Relaxed structures from a DFT study of interstitial O in amorphous In-Ga-Zn oxide (In:Ga:Zn = 1:1:2)

They can include metastable forms and reference structures, such as a clean host or a free molecule. Learned potentials proposed many of the starting structures, and made any amorphous part.

A periodic cell (Ga18In18O91Zn36, charge -1, net moment 1 μB), relaxed in r2SCAN:
163
Lattice="12.6079 0 0 0 12.6079 0 0 0 12.6079" pbc="T T T"
O 1.748 6.1 0.048
O 9.803 0.073 0.071
O 3.349 11.909 0.061
Zn 7.572 3.43 0.243
O 5.118 9.603 0.249
O 11.034 9.678 0.162
O 8.182 9.227 0.261
O 11.663 6.944 0.437
O 1.519 10 0.429
O 7.227 11.895 0.739
O 2.536 3.199 0.814
In 9.854 8.003 0.786
Zn 11.658 0.382 0.877
O 7.659 5.403 0.89
In 2.602 1.023 0.972
Ga 6.151 6.442 0.951
Zn 3.034 6.792 1.217
Ga 12.498 9.891 1.26
Zn 3.437 10.211 1.323
Ga 8.478 0.535 1.381
Ga 10.742 3.786 1.445
O 12.537 4.367 1.409
Ga 0.369 6.15 1.353
Zn 6.753 9.912 1.471
O 8.111 2.3 1.635
O 4.523 1.495 1.758
O 11.269 2.06 1.8
O 4.595 5.777 1.772
In 4.499 3.612 1.877
O 12.117 11.493 2.064
O 6.311 7.813 2.171
O 3.33 8.404 2.312
O 9.899 4.838 2.639
O 12.473 8.703 2.64
O 1.431 1.118 2.746
In 1.032 3.15 2.694
O 1.586 6.332 2.75
O 4.556 11.134 2.702
Zn 8.016 4.894 2.828
O 9.543 8.065 2.754
O 9.403 0.097 2.904
Ga 4.849 0.296 3.14
Ga 4.754 7.604 3.236
O 6.207 3.878 3.266
O 7.311 10.23 3.343
Zn 1.599 8.261 3.374
Zn 7.29 2.232 3.468
O 2.981 3.604 3.531
O 6.576 0.511 3.682
In 10.522 1.692 3.761
In 7.705 8.257 3.839
Ga 10.97 8.321 3.882
Ga 12.163 11.262 3.884
Zn 8.109 11.856 4.013
O 12.029 3.377 4.113
Zn 2.575 5.39 4.17
Zn 10.857 5.036 4.272
O 7.519 6.162 4.286
Zn 5.532 10.575 4.341
O 8.863 2.774 4.427
Ga 1.737 0.424 4.482
O 3.613 0.626 4.501
O 11.7 6.763 4.481
O 1.33 11.224 4.509
O 4.287 6.337 4.584
O 5.485 8.652 4.581
O 11.815 0.289 4.651
O 11.194 9.952 4.742
In 5.91 4.956 5.087
Zn 3.546 2.435 5.204
O 9.202 8.232 5.336
O 1.777 8.318 5.256
O 1.387 5.01 5.741
O 1.558 1.884 5.753
O 8.915 11.772 5.802
In 0.499 6.899 6.006
O 5.677 11.6 5.95
In 12.565 3.25 6.094
O 10.137 4.838 6.089
In 8.69 6.38 6.13
Zn 9.732 9.983 6.082
Zn 1.882 10.113 6.088
O 4.54 3.803 6.16
Zn 10.703 12.579 6.239
In 4.526 7.93 6.318
O 10.72 1.916 6.495
In 8.787 3.107 6.487
Zn 7.261 12.481 6.687
O 7.245 4.859 6.764
O 3.747 9.8 6.804
Zn 3.052 4.875 6.922
Ga 4.177 12.015 6.924
O 7.245 1.767 6.953
O 6.526 7.747 7.087
O 4.11 1.297 7.178
O 2.208 11.979 7.198
O 3.214 6.741 7.402
Zn 5.581 2.532 7.478
O 11.87 7.009 7.611
O 11.119 11.405 7.742
In 2.137 1.506 7.865
O 9.283 9.481 7.926
O 12.13 3.722 8.035
Zn 7.286 9.281 8.025
O 1.215 9.552 8.106
Zn 10.562 5.073 8.189
O 9.093 6.52 8.22
O 2.378 3.68 8.277
O 7.524 11.255 8.335
Zn 10.363 7.994 8.409
O 9.338 3.401 8.546
In 10.922 1.878 8.616
In 7.022 6.315 8.662
In 0.433 11.463 8.667
O 4.584 11.582 8.733
O 0.302 0.976 8.793
Zn 0.522 7.931 8.85
In 3.216 9.954 8.839
Ga 9.437 11.259 8.759
Zn 0.793 4.638 9.164
O 9.511 0.43 9.284
O 5.157 5.694 9.263
O 5.674 2.958 9.435
In 3.325 6.561 9.531
Zn 3.737 3.253 9.635
Zn 7.743 3.274 9.562
Zn 6.3 11.773 9.646
O 1.312 6.417 9.685
O 6.893 8.212 9.776
O 11.56 8.428 9.988
O 2.686 1.657 10.077
O 11.269 5.269 10.063
O 3.9 8.492 10.138
O 2.272 11.336 10.127
Zn 3.709 0.066 10.217
O 7.392 5.055 10.461
O 9.442 10.399 10.518
Zn 0.73 1.6 10.713
O 11.233 2.068 10.747
O 12.423 11.212 10.728
O 3.518 4.748 10.937
Zn 8.317 8.719 10.915
O 5.473 0.315 10.996
Ga 5.514 5.062 11.009
Ga 11.198 9.936 10.965
O 6.26 10.355 11.018
Zn 9.462 1.143 11.088
O 0.72 3.666 11.067
Ga 11.424 3.83 11.147
Zn 11.467 6.829 11.122
Ga 5.486 8.628 11.108
Zn 5.925 2.091 11.238
O 7.911 2.293 11.268
O 9.463 7.238 11.477
Zn 8.778 5.496 11.717
Ga 1.488 11.382 11.79
O 5.527 6.84 11.882
Ga 2.093 4.39 12.067
Zn 8.77 11.02 12.34
O 0.843 0.501 12.4
O 5.604 3.703 12.404
O 10.089 4.154 12.38
Zn 5.418 11.655 12.466

A periodic cell (Ga18In18O91Zn36, charge -1, net moment 1 μB), relaxed in HSE06:
163
Lattice="12.6079 0 0 0 12.6079 0 0 0 12.6079" pbc="T T T"
O 9.802 0.09 0.067
O 1.758 6.083 0.053
O 3.345 11.933 0.082
Zn 7.532 3.412 0.247
O 5.137 9.606 0.236
O 11.064 9.678 0.154
O 8.22 9.244 0.279
O 11.673 6.941 0.446
O 1.524 10.02 0.436
O 7.236 11.903 0.741
O 2.538 3.192 0.801
In 9.889 8.025 0.793
Zn 11.659 0.387 0.885
O 7.633 5.385 0.892
In 2.589 1.034 0.979
Ga 6.131 6.425 0.961
Zn 3.034 6.786 1.235
Ga 0.379 6.134 1.343
Ga 12.51 9.907 1.265
Zn 3.442 10.226 1.324
Ga 8.483 0.543 1.376
Ga 10.745 3.788 1.443
O 12.54 4.361 1.436
Zn 6.772 9.919 1.46
O 8.091 2.293 1.634
O 4.581 5.739 1.748
O 4.506 1.499 1.768
O 11.253 2.063 1.806
In 4.485 3.602 1.877
O 12.116 11.498 2.072
O 6.295 7.794 2.179
O 3.334 8.406 2.321
O 9.887 4.81 2.642
O 12.47 8.725 2.642
O 1.426 1.127 2.748
In 1.022 3.147 2.711
O 1.579 6.346 2.744
O 9.547 8.06 2.749
O 4.558 11.143 2.706
Zn 8.005 4.894 2.823
O 9.395 0.1 2.894
Ga 4.845 0.301 3.145
O 6.192 3.864 3.271
Ga 4.753 7.631 3.256
O 7.311 10.213 3.34
Zn 1.594 8.266 3.377
Zn 7.29 2.224 3.473
O 2.957 3.613 3.517
O 6.567 0.503 3.688
In 10.514 1.687 3.752
In 7.709 8.246 3.821
Ga 10.974 8.325 3.868
Ga 12.148 11.265 3.893
Zn 8.109 11.851 4.002
O 12.029 3.367 4.127
Zn 2.578 5.404 4.16
Zn 10.842 5.022 4.272
O 7.505 6.162 4.279
Zn 5.54 10.578 4.345
O 8.869 2.744 4.438
Ga 1.741 0.422 4.479
O 3.605 0.638 4.49
O 11.676 6.76 4.466
O 1.308 11.237 4.529
O 11.781 0.287 4.647
O 4.297 6.341 4.569
O 5.49 8.656 4.601
O 11.172 9.95 4.73
In 5.902 4.955 5.074
Zn 3.527 2.443 5.189
O 9.167 8.22 5.335
O 1.719 8.318 5.262
O 1.383 5.017 5.729
O 1.551 1.873 5.755
O 8.902 11.763 5.798
In 0.466 6.88 5.979
O 5.661 11.602 5.96
In 12.566 3.228 6.095
O 4.536 3.799 6.133
O 10.103 4.844 6.081
In 8.661 6.376 6.129
Zn 9.705 9.971 6.067
Zn 1.875 10.1 6.106
Zn 10.685 12.579 6.244
In 4.563 7.939 6.343
O 10.724 1.916 6.51
In 8.788 3.102 6.484
O 7.228 4.864 6.746
Zn 7.258 12.473 6.698
O 3.736 9.777 6.823
O 7.251 1.768 6.943
Zn 3.049 4.873 6.908
Ga 4.176 12.014 6.946
O 6.536 7.754 7.113
O 4.107 1.291 7.191
O 2.218 11.977 7.213
O 3.275 6.726 7.391
Zn 5.584 2.53 7.455
O 11.878 7.028 7.593
O 11.127 11.42 7.754
In 2.142 1.501 7.863
O 9.299 9.491 7.925
O 12.13 3.728 8.016
Zn 7.312 9.282 8.049
O 1.213 9.57 8.131
Zn 10.548 5.065 8.183
O 9.083 6.521 8.209
O 2.375 3.672 8.256
Zn 10.364 7.99 8.394
O 7.534 11.258 8.362
O 9.339 3.397 8.533
In 10.927 1.881 8.612
In 7.028 6.327 8.677
In 0.434 11.474 8.672
O 4.582 11.559 8.742
O 0.31 0.98 8.784
Zn 0.512 7.934 8.848
In 3.205 9.956 8.849
Ga 9.446 11.266 8.763
Zn 0.798 4.641 9.153
O 9.531 0.435 9.284
O 5.175 5.71 9.279
O 5.674 2.973 9.41
In 3.343 6.561 9.507
Zn 3.733 3.259 9.618
Zn 7.75 3.295 9.562
O 1.343 6.421 9.645
Zn 6.287 11.747 9.67
O 6.913 8.209 9.796
O 11.552 8.422 9.99
O 2.69 1.657 10.059
O 11.286 5.276 10.051
O 3.908 8.485 10.118
O 2.281 11.335 10.141
Zn 3.711 0.066 10.213
O 7.397 5.062 10.467
O 9.456 10.402 10.522
Zn 0.738 1.609 10.705
O 11.24 2.087 10.727
O 12.438 11.203 10.721
O 3.521 4.749 10.92
Zn 8.329 8.721 10.944
O 5.472 0.317 10.992
Ga 5.517 5.06 11.011
Ga 11.21 9.934 10.958
Zn 9.474 1.161 11.08
O 0.726 3.673 11.065
Ga 11.435 3.841 11.134
Zn 11.449 6.83 11.128
Ga 5.483 8.601 11.097
O 6.244 10.324 11.068
Zn 5.938 2.094 11.188
O 7.916 2.304 11.261
O 9.463 7.235 11.514
Zn 8.77 5.496 11.746
Ga 1.494 11.393 11.794
O 5.53 6.834 11.89
Ga 2.109 4.385 12.057
Zn 8.79 11.031 12.343
O 0.846 0.506 12.397
O 5.59 3.692 12.384
O 10.117 4.166 12.376
Zn 5.415 11.723 12.513

A periodic cell (Ga18In18O91Zn36, charge -2), relaxed in r2SCAN:
163
Lattice="12.6079 0 0 0 12.6079 0 0 0 12.6079" pbc="T T T"
O 9.75 0.001 0.011
O 3.312 11.931 0.028
O 1.724 6.111 0.068
Zn 7.57 3.407 0.249
O 11.087 9.637 0.16
O 8.139 9.192 0.26
O 5.058 9.587 0.276
O 1.538 9.985 0.419
O 11.609 6.896 0.465
Zn 11.597 0.334 0.832
O 2.531 3.207 0.822
In 9.834 8.049 0.775
O 7.159 11.912 0.789
O 7.64 5.395 0.894
Ga 6.137 6.457 0.94
In 2.587 1.022 0.976
Zn 3.015 6.793 1.241
Ga 8.496 0.486 1.346
Ga 12.528 9.875 1.262
Zn 3.451 10.174 1.306
Ga 10.734 3.762 1.434
O 12.527 4.347 1.406
Ga 0.34 6.14 1.373
Zn 6.69 9.877 1.463
O 8.127 2.261 1.62
O 4.505 1.5 1.771
O 11.248 2.029 1.767
O 4.582 5.766 1.754
In 4.502 3.61 1.877
O 12.136 11.484 2.053
O 6.305 7.782 2.201
O 3.303 8.376 2.369
O 9.887 4.8 2.639
O 12.477 8.677 2.635
In 1.046 3.161 2.698
O 4.508 11.137 2.724
O 1.431 1.128 2.76
Zn 8.006 4.911 2.821
O 1.56 6.294 2.772
O 9.54 8.041 2.752
O 9.416 0.07 2.88
Ga 4.843 0.293 3.14
O 6.215 3.87 3.266
Ga 4.747 7.596 3.257
O 7.287 10.22 3.331
Zn 7.307 2.22 3.444
Zn 1.586 8.233 3.401
O 2.988 3.607 3.544
O 6.566 0.513 3.698
In 10.522 1.676 3.731
In 7.707 8.256 3.836
Ga 10.966 8.312 3.874
Ga 12.165 11.264 3.875
Zn 8.099 11.846 3.975
O 12.032 3.372 4.11
Zn 2.579 5.387 4.195
Zn 10.837 5.021 4.27
O 7.522 6.157 4.296
Zn 5.51 10.57 4.333
O 8.874 2.744 4.429
Ga 1.739 0.427 4.491
O 3.612 0.634 4.511
O 11.685 6.75 4.482
O 1.325 11.227 4.52
O 11.819 0.293 4.64
O 4.294 6.326 4.599
O 5.489 8.649 4.593
O 11.197 9.948 4.724
In 5.918 4.942 5.092
Zn 3.549 2.438 5.216
O 9.209 8.23 5.327
O 1.736 8.312 5.282
O 1.559 1.887 5.766
O 1.395 5.016 5.767
O 8.932 11.779 5.755
O 5.667 11.6 5.938
In 0.468 6.886 6.017
In 12.566 3.249 6.096
O 10.127 4.847 6.089
Zn 9.728 9.989 6.061
Zn 1.878 10.108 6.095
O 4.539 3.809 6.171
In 8.673 6.396 6.151
Zn 10.702 12.591 6.226
In 4.567 7.933 6.341
O 10.735 1.924 6.504
In 8.793 3.111 6.485
Zn 7.267 12.484 6.643
O 7.248 4.851 6.771
O 3.744 9.793 6.798
O 7.246 1.772 6.924
Ga 4.181 12.021 6.924
Zn 3.07 4.9 6.957
O 6.576 7.735 7.071
O 4.115 1.303 7.18
O 2.215 11.984 7.198
O 3.265 6.759 7.437
Zn 5.591 2.529 7.484
O 11.872 7 7.642
O 11.131 11.418 7.725
In 2.148 1.517 7.88
O 9.307 9.474 7.904
O 12.143 3.74 8.038
Zn 7.304 9.289 8.046
O 1.212 9.559 8.111
Zn 10.569 5.08 8.199
O 9.101 6.517 8.236
O 2.388 3.691 8.291
O 7.557 11.273 8.252
Zn 10.367 7.997 8.441
O 9.343 3.408 8.549
In 10.931 1.888 8.62
In 7.023 6.32 8.686
Ga 9.443 11.263 8.729
In 0.434 11.471 8.676
O 4.593 11.577 8.728
O 0.31 0.987 8.799
In 3.218 9.965 8.835
Zn 0.526 7.941 8.873
Zn 0.809 4.667 9.173
O 9.524 0.435 9.268
O 5.161 5.662 9.268
O 5.683 2.948 9.428
Zn 7.745 3.28 9.567
In 3.382 6.625 9.577
Zn 6.33 11.746 9.616
Zn 3.751 3.281 9.651
O 1.366 6.443 9.688
O 6.88 8.201 9.752
O 11.567 8.446 10.007
O 2.695 1.672 10.08
O 11.312 5.286 10.066
O 2.265 11.353 10.112
Zn 3.717 0.072 10.22
O 3.977 8.562 10.152
O 7.401 5.052 10.475
O 9.449 10.397 10.481
Zn 0.738 1.606 10.723
O 11.235 2.08 10.748
O 12.427 11.225 10.734
Zn 8.314 8.702 10.886
O 5.473 0.31 10.976
O 3.526 4.772 10.965
Ga 5.528 5.085 11.036
Ga 11.182 9.97 10.985
O 6.562 10.433 11.006
Zn 9.464 1.132 11.078
O 0.729 3.674 11.071
Ga 11.433 3.842 11.149
Zn 11.454 6.848 11.143
Zn 5.925 2.077 11.234
Ga 5.555 8.787 11.177
O 7.913 2.288 11.261
O 9.462 7.237 11.465
Zn 8.769 5.506 11.75
Ga 1.506 11.392 11.796
O 5.557 6.868 11.868
Ga 2.092 4.406 12.079
Zn 8.37 11.04 12.08
O 0.82 0.507 12.404
O 5.609 3.693 12.403
O 10.085 4.153 12.372
Zn 5.41 11.59 12.41

A periodic cell (Ga18In18O91Zn36, charge -2), relaxed in HSE06:
163
Lattice="12.6079 0 0 0 12.6079 0 0 0 12.6079" pbc="T T T"
O 9.741 0.014 0.007
O 3.309 11.948 0.042
O 1.734 6.092 0.074
O 11.112 9.637 0.152
Zn 7.532 3.391 0.251
O 8.171 9.207 0.278
O 5.065 9.595 0.276
O 1.543 10.005 0.429
O 11.622 6.898 0.474
Zn 11.595 0.337 0.841
O 2.531 3.196 0.811
In 9.864 8.068 0.781
O 7.162 11.91 0.792
O 7.619 5.377 0.895
In 2.579 1.028 0.981
Ga 6.119 6.44 0.95
Ga 8.488 0.491 1.341
Zn 3.016 6.78 1.262
Ga 12.537 9.891 1.265
Zn 3.462 10.181 1.311
Ga 10.737 3.765 1.431
O 12.53 4.34 1.433
Ga 0.35 6.124 1.363
Zn 6.705 9.879 1.456
O 8.103 2.253 1.618
O 4.571 5.726 1.73
O 4.486 1.504 1.786
O 11.229 2.032 1.77
In 4.487 3.599 1.878
O 12.13 11.487 2.062
O 6.29 7.761 2.211
O 3.309 8.371 2.379
O 9.876 4.774 2.642
O 12.477 8.702 2.639
In 1.036 3.154 2.712
O 9.545 8.044 2.745
O 4.494 11.142 2.746
O 1.429 1.132 2.761
Zn 7.996 4.907 2.818
O 1.552 6.309 2.768
O 9.404 0.073 2.868
Ga 4.837 0.294 3.145
O 6.202 3.856 3.272
Ga 4.748 7.619 3.28
O 7.283 10.2 3.333
Zn 7.304 2.208 3.45
Zn 1.583 8.24 3.403
O 2.963 3.614 3.53
O 6.557 0.501 3.7
In 10.511 1.67 3.719
In 7.713 8.242 3.82
Ga 10.973 8.316 3.859
Ga 12.151 11.267 3.883
Zn 8.099 11.835 3.962
O 12.032 3.362 4.121
Zn 2.58 5.397 4.185
Zn 10.827 5.008 4.269
O 7.511 6.155 4.29
Zn 5.513 10.569 4.343
O 8.878 2.716 4.437
Ga 1.746 0.425 4.489
O 3.606 0.648 4.505
O 11.663 6.748 4.468
O 1.302 11.242 4.542
O 11.781 0.29 4.634
O 4.302 6.326 4.586
O 5.494 8.648 4.616
O 11.178 9.945 4.715
In 5.911 4.942 5.079
Zn 3.53 2.448 5.206
O 9.174 8.217 5.327
O 1.685 8.314 5.286
O 8.922 11.767 5.75
O 1.548 1.877 5.769
O 1.391 5.024 5.757
O 5.649 11.607 5.947
In 0.439 6.87 5.99
Zn 9.704 9.974 6.048
In 12.562 3.229 6.096
O 4.534 3.811 6.147
O 10.097 4.851 6.081
In 8.646 6.388 6.15
Zn 1.875 10.096 6.113
Zn 10.686 12.588 6.231
In 4.599 7.942 6.366
O 10.737 1.923 6.517
In 8.793 3.106 6.481
Zn 7.266 12.477 6.647
O 7.235 4.848 6.75
O 3.738 9.77 6.818
O 7.252 1.772 6.911
Zn 3.065 4.902 6.945
Ga 4.178 12.033 6.939
O 6.583 7.735 7.098
O 4.109 1.308 7.188
O 2.227 11.987 7.211
O 3.319 6.748 7.431
Zn 5.596 2.533 7.46
O 11.886 7.016 7.625
O 11.142 11.434 7.738
In 2.15 1.519 7.879
O 9.327 9.479 7.903
O 12.143 3.744 8.02
Zn 7.335 9.282 8.069
O 1.218 9.578 8.136
Zn 10.555 5.069 8.193
O 9.091 6.515 8.225
O 2.384 3.688 8.274
O 7.573 11.273 8.261
Zn 10.373 7.988 8.425
O 9.342 3.402 8.536
In 10.936 1.889 8.616
In 7.03 6.332 8.706
Ga 9.457 11.267 8.733
In 0.439 11.482 8.683
O 4.594 11.57 8.729
O 0.318 0.991 8.792
In 3.216 9.974 8.843
Zn 0.523 7.945 8.87
Zn 0.811 4.674 9.164
O 9.54 0.438 9.267
O 5.177 5.674 9.285
O 5.684 2.956 9.407
Zn 3.75 3.293 9.635
Zn 7.75 3.299 9.569
In 3.402 6.631 9.561
Zn 6.327 11.719 9.621
O 1.398 6.45 9.655
O 6.898 8.197 9.771
O 11.565 8.438 10.008
O 2.7 1.677 10.062
O 11.328 5.292 10.055
O 3.99 8.565 10.137
O 2.277 11.356 10.123
Zn 3.721 0.08 10.212
O 7.405 5.06 10.483
O 9.468 10.398 10.482
Zn 0.746 1.614 10.717
O 11.24 2.097 10.729
O 12.446 11.211 10.728
Zn 8.321 8.713 10.912
O 5.474 0.304 10.972
O 3.53 4.775 10.952
Ga 5.53 5.088 11.042
Ga 11.198 9.964 10.976
O 6.575 10.417 11.015
Zn 9.474 1.149 11.07
O 0.734 3.681 11.071
Ga 11.442 3.851 11.135
Zn 11.441 6.848 11.149
Zn 5.937 2.074 11.19
Ga 5.555 8.784 11.18
O 7.917 2.297 11.256
O 9.462 7.239 11.498
Zn 8.763 5.509 11.775
Ga 1.518 11.401 11.801
O 5.563 6.87 11.878
Ga 2.108 4.399 12.07
Zn 8.399 11.044 12.097
O 0.823 0.51 12.4
O 5.595 3.682 12.384
O 10.113 4.167 12.368
Zn 5.42 11.595 12.408
